Relaxed crystal structures

Mo3Al2C (P4132), relaxed in PBEsol:
{"group": "P4_132", "cell": {"a": 6.821}, "sites": [["Mo", "12d", 0.125, 0.2019, 0.4519], ["Al", "8c", 0.0663, 0.0663, 0.0663], ["C", "4a", 0.375, 0.375, 0.375]]}

TiNi3Al2 (P-3m1), relaxed in r2SCAN:
{"group": "P-3m1", "cell": {"a": 4.104, "c": 5.036}, "sites": [["Ti", "1a", 0, 0, 0], ["Al", "2d", "1/3", "2/3", 0.6583], ["Ni", "1b", 0, 0, 0.5], ["Ni", "2d", "1/3", "2/3", 0.1572]]}

ScNi3Al2 (P-3m1), relaxed in r2SCAN:
{"group": "P-3m1", "cell": {"a": 4.168, "c": 5.168}, "sites": [["Sc", "1a", 0, 0, 0], ["Al", "2d", "1/3", "2/3", 0.6579], ["Ni", "1b", 0, 0, 0.5], ["Ni", "2d", "1/3", "2/3", 0.1825]]}

Co3Al2Si (P-3m1), relaxed in r2SCAN:
{"group": "P-3m1", "cell": {"a": 3.957, "c": 4.856}, "sites": [["Si", "1a", 0, 0, 0], ["Al", "2d", "1/3", "2/3", 0.6625], ["Co", "1b", 0, 0, 0.5], ["Co", "2d", "1/3", "2/3", 0.1569]]}

LiNi3Al2 (P-3m1), relaxed in r2SCAN:
{"group": "P-3m1", "cell": {"a": 4.008, "c": 4.918}, "sites": [["Li", "1a", 0, 0, 0], ["Al", "2d", "1/3", "2/3", 0.674], ["Ni", "1b", 0, 0, 0.5], ["Ni", "2d", "1/3", "2/3", 0.1709]]}

CaCu3Al2 (Cmmm), relaxed in r2SCAN:
{"group": "Cmmm", "cell": {"a": 5.261, "b": 8.933, "c": 4.099}, "sites": [["Ca", "2a", 0, 0, 0], ["Cu", "4i", 0, 0.335, 0], ["Cu", "2c", 0.5, 0, 0.5], ["Al", "4f", 0.25, 0.25, 0.5]]}

SrCu3Al2 (Cmmm), relaxed in r2SCAN:
{"group": "Cmmm", "cell": {"a": 5.352, "b": 9.281, "c": 4.136}, "sites": [["Sr", "2a", 0, 0, 0], ["Cu", "4i", 0, 0.3325, 0], ["Cu", "2c", 0.5, 0, 0.5], ["Al", "4f", 0.25, 0.25, 0.5]]}

SrCu3Al2 (Pnma), relaxed in r2SCAN:
{"group": "Pnma", "cell": {"a": 12.575, "b": 5.258, "c": 6.487}, "sites": [["Sr", "4c", 0.0901, 0.25, 0.1435], ["Cu", "4c", 0.2862, 0.25, 0.8319], ["Cu", "4c", 0.2907, 0.25, 0.4436], ["Cu", "4c", 0.4822, 0.25, 0.9176], ["Al", "8d", 0.1481, 0.0002, 0.6389]]}

CaCu3Al2 (Pnma), relaxed in r2SCAN:
{"group": "Pnma", "cell": {"a": 12.406, "b": 5.186, "c": 6.339}, "sites": [["Ca", "4c", 0.0951, 0.25, 0.1625], ["Cu", "4c", 0.2816, 0.25, 0.8571], ["Cu", "4c", 0.2942, 0.25, 0.4694], ["Cu", "4c", 0.4793, 0.25, 0.9165], ["Al", "8d", 0.1439, 0.0004, 0.6601]]}

CaCu3Al2 (P6/mmm), relaxed in r2SCAN:
{"group": "P6/mmm", "cell": {"a": 9.077, "c": 4.059}, "sites": [["Ca", "1b", 0, 0, 0.5], ["Ca", "2c", "1/3", "2/3", 0], ["Cu", "6m", 0.1817, 0.3634, 0.5], ["Cu", "3g", 0.5, 0, 0.5], ["Al", "6j", 0.3153, 0, 0]]}

CaCu3Al2 (P6/mmm), relaxed in r2SCAN:
{"group": "P6/mmm", "cell": {"a": 9.003, "c": 4.109}, "sites": [["Ca", "1a", 0, 0, 0], ["Ca", "2c", "1/3", "2/3", 0], ["Cu", "3g", 0.5, 0, 0.5], ["Cu", "6j", 0.3324, 0, 0], ["Al", "6m", 0.1732, 0.3464, 0.5]]}
